Relaxed crystal structures

TaMoN2 (P63/mmc), relaxed in r2SCAN:
{"group": "P6_3/mmc", "cell": {"a": 2.896, "c": 11.454}, "sites": [["Mo", "2a", 0, 0, 0], ["Ta", "2b", 0, 0, 0.25], ["N", "4f", "1/3", "2/3", 0.1273]]}

TaMoN2 (P3m1), relaxed in r2SCAN:
{"group": "P3m1", "cell": {"a": 5.815, "c": 11.402}, "sites": [["Mo", "1a", 0, 0, 0.1213], ["Mo", "3d", 0.4864, 0.5136, 0.1222], ["Mo", "1a", 0, 0, 0.8787], ["Mo", "3d", 0.514, 0.486, 0.8778], ["Ta", "1a", 0, 0, 0.3729], ["Ta", "3d", 0.5006, 0.4994, 0.3728], ["Ta", "1a", 0, 0, 0.6275], ["Ta", "3d", 0.4994, 0.5006, 0.6273], ["N", "1b", "1/3", "2/3", 0.9872], ["N", "3d", 0.8324, 0.1676, 0.0041], ["N", "1c", "2/3", "1/3", 0.2453], ["N", "3d", 0.1671, 0.8329, 0.2516], ["N", "1c", "2/3", "1/3", 0.5001], ["N", "3d", 0.1667, 0.8333, 0.5001], ["N", "1c", "2/3", "1/3", 0.7452], ["N", "3d", 0.1668, 0.8332, 0.7517]]}

TaMoN2 (Pnma), relaxed in r2SCAN:
{"group": "Pnma", "cell": {"a": 11.426, "b": 2.902, "c": 5.04}, "sites": [["Mo", "4c", 0.0002, 0.25, 0.2255], ["Ta", "4c", 0.2506, 0.25, 0.2505], ["N", "4c", 0.1233, 0.25, 0.5831], ["N", "4c", 0.3704, 0.25, 0.5846]]}

TaW2Mo (Fm-3m), relaxed in r2SCAN:
{"group": "Fm-3m", "cell": {"a": 6.383}, "sites": [["Ta", "4a", 0, 0, 0], ["Mo", "4b", 0.5, 0.5, 0.5], ["W", "8c", 0.25, 0.25, 0.25]]}

Ta3W5Mo4 (C2/m), relaxed in r2SCAN:
{"group": "C2/m", "cell": {"a": 9.004, "b": 9.024, "c": 5.298, "beta": 115.16}, "sites": [["W", "2a", 0, 0, 0], ["Ta", "2b", 0, 0.5, 0], ["Ta", "4e", 0.25, 0.25, 0], ["W", "4i", 0.3331, 0, 0.3386], ["W", "4i", 0.8363, 0, 0.3391], ["Mo", "8j", 0.0846, 0.249, 0.3386]]}

Ta3W5Mo4 (C2/m), relaxed in PBEsol:
{"group": "C2/m", "cell": {"a": 8.96, "b": 8.975, "c": 5.27, "beta": 115.15}, "sites": [["W", "2a", 0, 0, 0], ["Ta", "2b", 0, 0.5, 0], ["Ta", "4e", 0.25, 0.25, 0], ["W", "4i", 0.3331, 0, 0.3382], ["W", "4i", 0.8361, 0, 0.339], ["Mo", "8j", 0.0845, 0.2491, 0.3382]]}

TaMoC2 (P63/mmc), relaxed in r2SCAN:
{"group": "P6_3/mmc", "cell": {"a": 2.988, "c": 11.353}, "sites": [["Ta", "2a", 0, 0, 0], ["Mo", "2b", 0, 0, 0.25], ["C", "4f", "1/3", "2/3", 0.1291]]}

TaW2Mo (C2/m), relaxed in r2SCAN:
{"group": "C2/m", "cell": {"a": 9.031, "b": 9.02, "c": 5.3, "beta": 115.13}, "sites": [["Mo", "2a", 0, 0, 0], ["Ta", "2b", 0, 0.5, 0], ["Ta", "4e", 0.25, 0.25, 0], ["Mo", "4i", 0.3332, 0, 0.3372], ["W", "4i", 0.836, 0, 0.3393], ["W", "8j", 0.0849, 0.2487, 0.3395]]}

TaW2Mo (P1), relaxed in r2SCAN:
{"group": "P1", "cell": {"a": 6.379, "b": 6.381, "c": 5.301, "alpha": 107.54, "beta": 107.47, "gamma": 90.03}, "sites": [["Ta", "1a", 0.5, 0.5, 0], ["Ta", "1a", 0.0005, 0.5001, -0.0009], ["Ta", "1a", 0.4996, -0.0007, 0.0001], ["W", "1a", 0.0002, 0, 0.0005], ["W", "1a", 0.3336, 0.3329, 0.3389], ["W", "1a", 0.667, 0.6669, 0.6614], ["W", "1a", 0.8365, 0.8359, 0.3393], ["W", "1a", 0.1641, 0.1632, 0.6611], ["W", "1a", 0.8366, 0.3335, 0.3404], ["Mo", "1a", 0.334, 0.8355, 0.3391], ["Mo", "1a", 0.1647, 0.6662, 0.6613], ["Mo", "1a", 0.6668, 0.1642, 0.6625]]}

TaW2Mo (Immm), relaxed in r2SCAN:
{"group": "Immm", "cell": {"a": 3.189, "b": 4.493, "c": 9.076}, "sites": [["Ta", "2a", 0, 0, 0], ["W", "4j", 0.5, 0, 0.2541], ["Mo", "2c", 0.5, 0.5, 0]]}

TaW2Mo (Pmma), relaxed in r2SCAN:
{"group": "Pmma", "cell": {"a": 4.51, "b": 3.187, "c": 9.05}, "sites": [["Ta", "2e", 0.25, 0, 0.1251], ["Mo", "2f", 0.25, 0.5, 0.87], ["W", "2e", 0.25, 0, 0.6244], ["W", "2f", 0.25, 0.5, 0.3799]]}
